Relaxed structures from a DFT study of an O vacancy near the interface of Al2O3 on Si(001)

They can include metastable forms and reference structures, such as a clean host or a free molecule. Learned potentials proposed many of the starting structures, and made any amorphous part.

A periodic cell (Al54H4O92Si104, charge +1, net moment 1 μB), relaxed in r2SCAN:
254
Lattice="10.8885 0 0 0 10.8885 0 0.0498 0.3116 31.9149" pbc="T T T"
O 4.061 7.071 0.086
Si 0.266 5.281 0.509
Si 5.128 5.9 0.532
Si 6.033 10.421 0.47
Si 8.384 2.561 0.555
Si 7.757 8.745 0.615
Si 10.709 0.411 0.682
Si 2.587 3.18 0.666
Si 3.075 8.236 0.698
Si 6.886 1.314 1.838
Si 1.41 6.945 1.789
Si 6.833 6.954 1.821
Si 1.457 1.534 1.93
Si 9.598 4.145 1.861
Si 9.51 9.668 1.873
Si 4.122 4.321 1.972
Si 4.343 9.664 1.978
Si 5.534 2.819 3.139
Si 8.234 5.57 3.144
Si 2.867 0.138 3.208
Si 0.058 8.29 3.158
Si 8.229 0.111 3.338
Si 0.036 2.832 3.306
Si 2.729 5.642 3.298
Si 5.57 8.25 3.352
Si 6.882 4.195 4.525
Si 9.585 6.933 4.546
Si 1.444 9.654 4.529
Si 4.178 1.515 4.581
Si 1.409 4.225 4.627
Si 9.593 1.476 4.667
Si 4.133 6.94 4.654
Si 6.907 9.616 4.692
Si 0.1 0.101 5.948
Si 2.797 2.852 5.949
Si 5.519 5.539 5.931
Si 5.516 0.135 5.965
Si 8.218 2.866 5.961
Si 0.046 5.589 5.954
Si 2.775 8.317 5.961
Si 8.273 8.258 5.997
Si 1.443 1.475 7.314
Si 6.874 1.491 7.332
Si 4.161 4.201 7.307
Si 9.586 4.22 7.32
Si 1.426 6.94 7.319
Si 6.876 6.897 7.319
Si 9.637 9.639 7.325
Si 4.144 9.662 7.319
Si 2.793 0.117 8.686
Si 8.261 0.117 8.666
Si 0.061 2.838 8.664
Si 5.504 2.853 8.678
Si 2.801 5.563 8.66
Si 8.238 5.562 8.694
Si 0.085 8.293 8.695
Si 5.51 8.283 8.662
Si 4.145 1.488 10.027
Si 1.426 4.204 10.016
Si 6.883 4.192 10.04
Si 4.163 6.913 10.036
Si 9.6 6.945 10.039
Si 6.894 9.639 10.019
Si 9.6 1.477 10.058
Si 1.439 9.644 10.06
Si 5.554 0.153 11.348
Si 0.074 0.111 11.426
Si 2.759 2.822 11.378
Si 8.216 2.83 11.418
Si 0.07 5.576 11.374
Si 5.562 5.574 11.397
Si 2.788 8.255 11.397
Si 8.24 8.286 11.415
Si 4.205 9.655 12.638
Si 4.182 4.165 12.664
Si 9.571 4.243 12.723
Si 1.404 1.491 12.799
Si 6.869 1.466 12.814
Si 1.411 6.9 12.78
Si 6.932 6.904 12.814
Si 9.587 9.646 12.794
Si 2.855 5.489 14.011
Si 5.556 8.361 14.033
Si 2.854 10.949 14.017
Si 5.467 2.85 14.127
Si 10.856 2.898 14.107
Si 8.288 5.523 14.23
Si 10.895 8.24 14.156
Si 8.25 11.021 14.2
Si 4.18 6.959 15.256
Si 1.496 4.144 15.386
Si 1.447 9.643 15.357
Si 4.134 1.42 15.472
Si 6.917 9.594 15.537
Si 9.494 1.608 15.598
Si 6.806 4.178 15.55
Si 9.624 6.888 15.683
Si 0.506 0.573 16.452
Si 2.234 2.232 16.59
Si 2.686 8.11 16.607
Si 5.704 5.921 16.672
Si 5.662 0.224 16.786
Si 0.55 5.767 16.759
Si 8.02 8.079 17.019
Si 7.839 2.67 17.082
O 1.597 6.983 17.182
O 6.836 6.948 17.358
O 6.803 1.292 17.608
H 4.896 5.386 17.783
O 3.579 8.715 17.794
H 0.274 0.25 17.9
O 0.421 5.028 18.23
O 2.274 2.324 18.265
O 8.583 8.781 18.365
O 8.098 3.277 18.542
Al 1.121 3.635 19.227
Al 1.667 0.858 19.318
O 1.699 9.997 19.401
Al 7.08 1.008 19.452
Al 3.555 8.49 19.496
O 2.545 4.706 19.562
O 8.799 0.669 19.699
O 0.357 2.076 19.658
O 5.293 7.766 19.718
O 7.884 5.71 19.846
Al 1.152 6.061 19.752
O 5.49 4.787 19.864
Al 8.639 9.685 19.895
Al 6.237 6.333 20.034
O 6.804 10.234 20.045
O 10.668 7.219 20.109
O 2.203 7.498 20.064
Al 7.437 3.882 20.178
O 6.467 2.315 20.379
Al 0.844 8.776 20.386
Al 9.843 1.726 20.642
Al 3.938 4.528 20.569
O 0.367 4.668 20.626
O 2.753 1.158 20.684
Al 9.069 6.723 20.689
O 10.212 9.695 20.787
Al 5.884 8.995 20.916
O 4.124 9.506 20.864
O 8.088 8.238 21.062
O 9.028 3.232 21.174
O 4.11 3.154 21.663
Al 3.648 10.92 21.699
O 6.137 6.619 21.822
O 3.364 5.58 22.009
O 5.209 0.72 22.134
O 10.629 1.029 22.069
Al 2.71 2.201 22.097
Al 5.788 2.495 22.115
O 6.869 4.091 22.077
Al 10.361 4.517 22.127
O 9.038 5.783 22.223
O 1.437 9.302 22.173
Al 10.641 10.1 22.516
O 1.396 3.186 22.566
Al 4.66 6.51 22.742
O 6.227 9.217 22.703
O 7.356 1.71 22.943
Al 8.166 8.517 22.874
Al 8.233 3.202 22.984
Al 2.119 4.772 23.025
O 0.648 5.689 23.065
Al 7.183 5.653 23.107
Al 6.674 10.984 23.052
O 2.707 0.77 23.175
O 9.988 8.385 23.182
O 3.995 8.002 23.299
O 8.359 10.273 23.311
O 9.952 3.289 23.494
Al 2.394 8.688 23.495
Al 0.2 1.935 23.581
O 5.287 2.763 24.003
O 5.457 5.636 24.015
Al 10.816 7.035 23.985
O 7.652 7.234 23.98
O 10.785 10.901 24.225
O 7.876 4.425 24.321
O 3.004 4.162 24.399
Al 4.973 9.175 24.374
O 1.413 7.816 24.633
O 5.742 10.811 24.625
Al 4.757 4.25 24.723
O 3.173 9.717 24.788
Al 9.162 10.545 24.891
Al 2.188 0.447 25.047
Al 5.071 1.448 25.12
O 1.134 2.056 25.133
O 10.192 6.187 25.39
Al 8.832 5.062 25.618
O 3.443 1.578 25.729
Al 7.41 7.707 25.687
O 5.708 8.272 25.7
Al 2.343 3.201 25.849
O 8.52 9.138 25.778
O 8.645 0.821 26.101
Al 1.98 8.451 26.25
O 1.394 10.246 26.417
O 4.436 4.33 26.495
O 1.819 4.94 26.481
O 7.695 6.109 26.465
O 5.881 2.046 26.577
O 9.856 4.2 26.801
O 3.447 7.437 26.791
Al 0.26 5.741 26.925
Al 7.386 1.396 27.137
Al 3.338 5.699 27.089
O 0.785 7.523 27.215
Al 5.161 8.084 27.461
Al 8.218 9.689 27.485
O 2.671 2.899 27.741
Al 4.712 2.86 27.692
O 7.241 8.255 27.75
Al 0.399 10.842 27.771
Al 9.663 2.96 28.003
O 9.93 9.706 28.022
O 7.954 2.638 28.205
Al 7.598 6.553 28.203
O 7.062 10.894 28.158
O 10.622 1.507 28.334
O 5.628 6.517 28.282
O 4.683 9.434 28.381
O 9.436 6.855 28.534
Al 10.642 8.101 28.539
O 0.516 5.2 28.674
O 4.408 1.349 28.754
Al 2.678 1.52 28.939
O 3.286 5.26 28.867
O 1.8 10.901 28.928
O 5.582 3.766 28.965
Al 1.885 4.166 28.972
Al 5.457 10.767 29.106
O 7.957 5.195 29.308
Al 4.975 5.38 29.44
Al 7.26 3.617 29.554
Al 9.809 5.378 29.631
O 9.921 3.496 29.687
O 1.642 2.642 29.93
O 0.584 8.543 29.927
Al 10.836 2.043 30.203
Al 1.42 9.915 30.391
O 5.753 10.935 30.81
O 0.394 0.39 31.027
O 5.547 5.52 31.038
H 8.229 8.683 31.143
O 7.545 3.138 31.164
O 10.31 6.004 31.159
H 3.467 2.882 31.502
O 2.673 9.604 31.479
O 9.797 1.958 31.876
O 1.533 4.551 31.897

A periodic cell (Al54H4O92Si104, charge +1, net moment 1 μB), relaxed in r2SCAN:
254
Lattice="10.8885 0 0 0 10.8885 0 0.0498 0.3116 31.9149" pbc="T T T"
O 4.05 7.08 0.099
Si 0.236 5.284 0.504
Si 6.022 10.413 0.504
Si 8.356 2.565 0.573
Si 2.568 3.187 0.649
Si 5.121 5.914 0.551
Si 7.749 8.743 0.626
Si 10.679 0.41 0.694
Si 3.06 8.235 0.722
Si 1.392 6.938 1.79
Si 6.829 6.955 1.832
Si 6.873 1.31 1.857
Si 1.449 1.531 1.914
Si 9.585 4.142 1.866
Si 9.495 9.665 1.888
Si 4.108 4.316 1.964
Si 4.334 9.654 2.001
Si 5.519 2.817 3.137
Si 8.226 5.566 3.147
Si 2.854 0.138 3.204
Si 0.05 8.286 3.158
Si 8.22 0.106 3.349
Si 0.032 2.825 3.298
Si 2.717 5.631 3.292
Si 5.567 8.24 3.364
Si 6.877 4.187 4.519
Si 9.582 6.924 4.541
Si 1.44 9.647 4.521
Si 4.17 1.507 4.574
Si 1.405 4.212 4.62
Si 4.128 6.923 4.648
Si 9.596 1.467 4.662
Si 6.905 9.606 4.696
Si 0.1 0.09 5.94
Si 2.794 2.841 5.94
Si 8.218 2.857 5.947
Si 5.517 5.526 5.923
Si 0.045 5.577 5.941
Si 2.774 8.306 5.945
Si 5.51 0.124 5.952
Si 8.274 8.245 5.99
Si 1.447 1.459 7.302
Si 6.877 1.475 7.309
Si 4.164 4.183 7.292
Si 9.591 4.205 7.303
Si 1.431 6.925 7.298
Si 6.881 6.882 7.305
Si 4.146 9.646 7.302
Si 9.642 9.622 7.31
Si 8.263 0.099 8.64
Si 0.066 2.822 8.644
Si 2.807 5.548 8.636
Si 5.516 8.268 8.64
Si 2.8 0.1 8.668
Si 5.511 2.831 8.654
Si 8.248 5.547 8.674
Si 0.095 8.275 8.672
Si 4.159 1.466 10.005
Si 9.606 1.45 10.025
Si 1.438 4.186 9.989
Si 6.896 4.164 10.006
Si 4.177 6.89 10.007
Si 9.617 6.925 10.015
Si 1.453 9.621 10.034
Si 6.901 9.623 9.994
Si 5.566 0.135 11.329
Si 2.772 2.803 11.345
Si 0.09 5.555 11.348
Si 8.227 2.801 11.382
Si 5.577 5.541 11.354
Si 2.808 8.232 11.364
Si 8.254 8.269 11.376
Si 0.083 10.976 11.387
Si 4.201 4.138 12.629
Si 4.221 9.627 12.612
Si 9.594 4.202 12.678
Si 1.445 6.875 12.747
Si 6.888 1.45 12.79
Si 1.415 1.466 12.751
Si 6.957 6.865 12.752
Si 9.603 9.624 12.755
Si 2.887 5.462 13.983
Si 5.589 8.309 13.971
Si 2.85 10.926 13.969
Si 5.474 2.825 14.104
Si 10.887 2.872 14.069
Si 0.03 8.211 14.103
Si 8.317 5.489 14.165
Si 8.277 11.002 14.162
Si 4.221 6.928 15.223
Si 1.445 9.623 15.312
Si 4.132 1.379 15.424
Si 1.534 4.104 15.351
Si 6.812 4.202 15.501
Si 6.969 9.519 15.451
Si 9.536 1.593 15.566
Si 9.687 6.813 15.605
Si 0.529 0.542 16.459
Si 2.714 8.096 16.529
Si 2.249 2.205 16.574
Si 0.618 5.725 16.74
Si 5.761 5.95 16.67
Si 5.66 11.003 16.653
Si 8.145 8.037 16.917
Si 7.794 2.628 16.962
O 1.643 6.967 17.13
O 6.858 1.192 17.323
O 6.92 6.966 17.32
O 3.603 8.753 17.684
H 4.998 5.417 17.816
H 0.324 0.23 17.916
O 2.272 2.339 18.247
O 0.541 5.007 18.225
O 8.883 8.697 18.194
O 7.816 2.991 18.572
Al 7.269 1.039 19.149
Al 1.181 3.622 19.305
Al 1.77 0.882 19.373
Al 3.452 8.778 19.398
O 1.859 10.001 19.445
O 8.951 0.649 19.544
O 7.024 10.158 19.502
O 2.591 4.705 19.689
Al 1.238 6.079 19.75
O 5.256 7.715 19.733
Al 8.802 9.655 19.695
O 0.46 2.046 19.791
O 7.893 5.654 19.785
O 5.562 4.69 19.9
Al 6.24 6.316 20.042
O 2.275 7.565 20.028
O 10.742 7.207 20.102
O 6.033 1.778 20.151
Al 7.381 3.892 20.153
O 4.479 9.986 20.244
Al 0.896 8.77 20.426
Al 6.036 9.114 20.493
Al 4.665 0.772 20.635
O 2.986 1.314 20.585
O 0.314 4.678 20.591
Al 9.115 6.687 20.594
Al 9.872 1.641 20.652
Al 4.001 4.54 20.685
O 10.287 9.73 20.744
O 8.176 8.208 20.866
O 8.809 3.021 21.017
O 4.181 3.215 21.832
O 6.2 6.546 21.822
O 6.858 4.007 22.051
O 3.466 5.679 22.065
O 9.046 5.76 22.149
O 10.503 0.985 22.173
Al 2.924 1.96 22.238
Al 10.484 4.68 22.168
O 1.415 9.223 22.167
O 6.415 9.421 22.206
O 4.955 0.917 22.382
Al 5.749 2.605 22.492
O 1.624 3.203 22.462
Al 10.681 10.065 22.568
Al 8.112 8.589 22.699
Al 4.751 6.648 22.792
Al 8.331 3.139 22.858
O 7.296 1.705 22.975
Al 2.242 4.77 23.022
Al 7.232 5.644 23.073
O 0.763 5.741 23.054
O 9.941 8.353 23.093
Al 6.613 10.96 23.096
O 10.072 3.323 23.256
O 2.069 0.914 23.358
Al 0.475 2.04 23.42
O 4.103 8.184 23.353
Al 2.419 8.797 23.497
O 8.264 10.233 23.493
O 7.583 7.321 23.868
Al 10.857 7.09 23.964
O 5.487 5.664 24.053
O 5.303 2.822 24.24
O 7.977 4.421 24.237
O 10.825 10.645 24.354
O 3 4.213 24.488
O 1.439 7.853 24.618
O 5.624 10.775 24.643
Al 4.738 9.236 24.718
Al 4.735 4.346 24.859
O 3.029 9.755 24.933
Al 9.164 10.481 24.997
Al 1.809 0.467 25.117
Al 4.913 1.412 25.215
O 0.898 2.191 25.237
O 10.205 6.192 25.34
Al 8.831 5.094 25.596
Al 7.38 7.723 25.571
O 3.252 1.567 25.698
O 5.702 8.291 25.822
Al 2.237 3.21 25.885
O 8.468 9.093 25.934
O 8.603 0.822 26.126
Al 1.928 8.488 26.273
O 7.677 6.176 26.419
O 1.267 10.247 26.544
O 4.443 4.372 26.607
O 1.804 4.959 26.559
O 5.748 1.937 26.677
O 9.804 4.244 26.817
O 3.41 7.473 26.827
Al 0.229 5.758 26.943
Al 7.325 1.36 27.155
Al 3.326 5.737 27.177
O 0.732 7.534 27.216
Al 5.175 8.083 27.597
Al 8.139 9.62 27.639
O 2.648 2.9 27.786
Al 4.65 2.86 27.779
Al 0.303 10.824 27.892
Al 9.604 2.959 27.982
O 7.133 8.251 28.021
O 7.888 2.651 28.175
Al 7.562 6.542 28.199
O 9.849 9.685 28.163
O 7.011 10.89 28.221
O 5.548 6.448 28.269
O 10.54 1.505 28.38
O 4.607 9.457 28.426
O 9.407 6.833 28.515
Al 10.615 8.078 28.577
O 0.47 5.203 28.7
O 4.337 1.351 28.85
O 3.242 5.263 28.95
Al 2.61 1.523 28.992
O 5.543 3.738 29.043
Al 1.839 4.175 28.999
O 1.741 10.907 28.994
Al 5.398 10.78 29.159
O 7.907 5.193 29.302
Al 4.942 5.354 29.49
Al 7.241 3.604 29.567
Al 9.76 5.368 29.631
O 9.838 3.495 29.68
O 0.599 8.5 29.949
O 1.56 2.651 29.954
Al 10.759 2.047 30.215
Al 1.384 9.898 30.434
O 5.726 10.932 30.854
O 0.327 0.368 31.041
O 5.56 5.544 31.062
O 7.516 3.14 31.185
O 10.26 5.996 31.165
H 8.22 8.688 31.153
H 3.443 2.905 31.472
O 2.639 9.621 31.529
O 9.768 1.964 31.892
O 1.512 4.564 31.895

A periodic cell (Al54H4O92Si104, charge +2), relaxed in r2SCAN:
254
Lattice="10.8885 0 0 0 10.8885 0 0.0498 0.3116 31.9149" pbc="T T T"
O 4.069 7.071 0.089
Si 0.266 5.279 0.502
Si 5.131 5.896 0.537
Si 6.041 10.421 0.473
Si 8.378 2.557 0.56
Si 7.764 8.746 0.614
Si 10.704 0.403 0.692
Si 2.591 3.181 0.654
Si 3.084 8.234 0.707
Si 6.887 1.312 1.846
Si 1.413 6.942 1.784
Si 6.842 6.952 1.816
Si 1.464 1.532 1.919
Si 9.602 4.142 1.857
Si 9.508 9.665 1.885
Si 4.122 4.318 1.972
Si 4.354 9.663 1.981
Si 5.539 2.82 3.137
Si 8.243 5.571 3.137
Si 2.876 0.14 3.2
Si 0.067 8.29 3.155
Si 8.232 0.113 3.344
Si 0.045 2.831 3.297
Si 2.732 5.641 3.293
Si 5.583 8.249 3.349
Si 6.892 4.198 4.516
Si 9.594 6.933 4.539
Si 1.454 9.656 4.519
Si 4.185 1.514 4.576
Si 1.415 4.224 4.621
Si 4.143 6.939 4.645
Si 9.604 1.478 4.66
Si 6.913 9.614 4.692
Si 0.113 0.104 5.937
Si 2.808 2.855 5.939
Si 8.231 2.871 5.949
Si 5.531 5.542 5.92
Si 0.056 5.59 5.946
Si 2.787 8.32 5.948
Si 5.523 0.136 5.96
Si 8.286 8.26 5.988
Si 1.455 1.478 7.302
Si 6.888 1.494 7.316
Si 4.175 4.204 7.291
Si 9.599 4.223 7.31
Si 1.441 6.942 7.304
Si 6.89 6.9 7.305
Si 9.651 9.642 7.31
Si 4.151 9.66 7.315
Si 8.278 0.123 8.646
Si 0.079 2.843 8.649
Si 2.819 5.567 8.642
Si 5.528 8.285 8.649
Si 2.802 0.124 8.677
Si 5.521 2.857 8.658
Si 8.255 5.571 8.679
Si 0.101 8.298 8.676
Si 4.163 1.495 10.007
Si 9.617 1.481 10.035
Si 1.446 4.211 9.998
Si 6.901 4.196 10.016
Si 4.183 6.91 10.021
Si 9.624 6.95 10.022
Si 1.45 9.644 10.048
Si 6.913 9.646 9.996
Si 5.573 0.16 11.322
Si 0.087 0.124 11.41
Si 2.782 2.831 11.358
Si 8.245 2.846 11.389
Si 0.099 5.586 11.355
Si 5.587 5.57 11.377
Si 2.808 8.256 11.376
Si 8.259 8.294 11.389
Si 4.225 9.662 12.61
Si 4.195 4.173 12.654
Si 9.603 4.25 12.7
Si 1.424 1.502 12.774
Si 6.888 1.488 12.774
Si 1.443 6.904 12.764
Si 6.962 6.901 12.779
Si 9.606 9.644 12.775
Si 2.885 5.502 14.013
Si 5.567 8.345 13.984
Si 2.861 10.945 13.983
Si 5.514 2.871 14.111
Si 10.895 2.918 14.086
Si 0.041 8.247 14.132
Si 8.285 0.191 14.162
Si 8.326 5.536 14.198
Si 4.218 6.968 15.26
Si 1.468 9.652 15.342
Si 4.109 1.44 15.44
Si 1.534 4.144 15.386
Si 6.844 4.213 15.531
Si 7.001 9.524 15.455
Si 9.54 1.634 15.579
Si 9.689 6.873 15.648
Si 5.864 0.333 16.458
Si 0.519 0.565 16.455
Si 2.23 2.237 16.625
Si 2.725 8.139 16.593
Si 5.762 5.955 16.674
Si 0.607 5.773 16.762
Si 7.89 2.715 17.046
Si 8.132 8.07 16.986
O 1.647 6.999 17.157
O 6.911 6.991 17.306
O 6.809 1.285 17.504
H 4.996 5.42 17.815
O 3.609 8.773 17.775
H 0.252 0.245 17.891
O 0.465 5.042 18.23
O 2.273 2.33 18.289
O 8.717 8.817 18.282
O 8.073 3.217 18.551
Al 1.113 3.641 19.27
Al 1.667 0.867 19.365
Al 7.12 1.05 19.393
O 1.675 10.014 19.379
Al 3.575 8.466 19.47
O 2.533 4.707 19.635
O 8.815 0.676 19.703
O 0.354 2.078 19.686
O 5.308 7.751 19.691
O 7.877 5.687 19.841
Al 1.157 6.063 19.783
Al 8.68 9.688 19.835
O 6.802 10.235 19.783
O 5.474 4.791 19.891
O 2.214 7.505 20.043
Al 6.239 6.329 20.085
O 10.684 7.224 20.107
Al 7.419 3.873 20.207
O 6.451 2.301 20.364
Al 0.85 8.789 20.378
Al 3.936 4.553 20.635
O 0.316 4.673 20.62
O 2.739 1.155 20.73
Al 9.84 1.724 20.675
Al 9.081 6.709 20.668
Al 5.898 9.091 20.764
O 4.135 9.541 20.776
O 10.229 9.721 20.786
O 8.136 8.234 20.954
O 9.003 3.224 21.179
O 4.1 3.166 21.701
Al 3.631 10.883 21.716
O 6.132 6.605 21.85
O 5.186 0.711 22.128
O 10.594 1.029 22.118
Al 5.773 2.471 22.12
O 6.851 4.076 22.093
Al 10.323 4.528 22.132
O 3.365 5.633 22.067
Al 2.731 2.178 22.162
O 9.012 5.795 22.221
O 1.458 9.302 22.169
O 6.383 9.269 22.461
Al 10.638 10.088 22.536
O 1.397 3.172 22.578
Al 4.667 6.583 22.794
Al 8.128 8.551 22.795
O 7.329 1.69 22.943
Al 8.201 3.189 23.013
Al 2.108 4.773 23.047
O 0.628 5.678 23.052
Al 7.168 5.661 23.118
O 9.973 8.375 23.146
Al 6.658 10.949 23.059
O 2.706 0.718 23.216
O 4.035 8.121 23.347
O 8.366 10.27 23.402
O 9.925 3.313 23.492
Al 2.362 8.692 23.526
Al 0.187 1.981 23.585
O 5.259 2.744 24.019
Al 10.784 7.023 23.971
O 7.62 7.283 23.952
O 5.433 5.657 24.054
O 7.849 4.436 24.336
O 10.848 10.845 24.261
O 2.987 4.143 24.411
O 1.387 7.783 24.632
Al 4.792 9.193 24.642
O 5.64 10.76 24.596
Al 4.741 4.245 24.735
O 3.047 9.672 24.936
Al 9.188 10.531 24.958
Al 2.03 0.433 25.098
Al 4.989 1.422 25.118
O 1.072 2.084 25.152
O 10.17 6.176 25.382
Al 8.808 5.067 25.638
O 3.363 1.539 25.738
Al 7.401 7.72 25.654
O 5.703 8.272 25.8
Al 2.318 3.197 25.874
O 8.485 9.149 25.885
O 8.66 0.898 26.059
Al 1.936 8.45 26.273
O 4.412 4.302 26.508
O 1.808 4.941 26.49
O 7.684 6.154 26.47
O 1.282 10.234 26.48
O 5.831 1.989 26.572
O 9.827 4.201 26.815
O 3.421 7.435 26.813
Al 0.243 5.73 26.931
Al 7.371 1.379 27.108
Al 3.332 5.692 27.118
O 0.744 7.511 27.225
Al 5.161 8.059 27.564
Al 8.175 9.622 27.613
Al 4.69 2.833 27.703
O 2.636 2.885 27.757
O 7.173 8.239 27.925
Al 0.342 10.815 27.854
Al 9.629 2.942 28.002
O 9.883 9.678 28.131
O 7.917 2.626 28.19
Al 7.575 6.532 28.229
O 7.038 10.892 28.152
O 5.579 6.452 28.281
O 10.578 1.49 28.369
O 4.64 9.432 28.421
O 9.412 6.835 28.555
Al 10.633 8.066 28.585
O 0.492 5.185 28.68
O 4.375 1.335 28.768
O 3.26 5.235 28.892
Al 2.646 1.508 28.956
O 5.558 3.727 28.983
Al 1.856 4.151 28.994
O 1.776 10.889 28.96
Al 5.434 10.77 29.119
O 7.93 5.168 29.313
Al 4.947 5.334 29.464
Al 7.241 3.586 29.558
Al 9.784 5.354 29.637
O 9.886 3.481 29.69
O 0.617 8.503 29.949
O 1.609 2.627 29.95
Al 10.804 2.03 30.215
Al 1.417 9.896 30.418
O 5.761 10.946 30.816
O 0.368 0.364 31.039
O 5.542 5.502 31.05
H 8.247 8.689 31.145
O 7.532 3.119 31.172
O 10.295 5.99 31.16
H 3.474 2.893 31.488
O 2.678 9.617 31.505
O 9.792 1.952 31.888
O 1.539 4.556 31.889
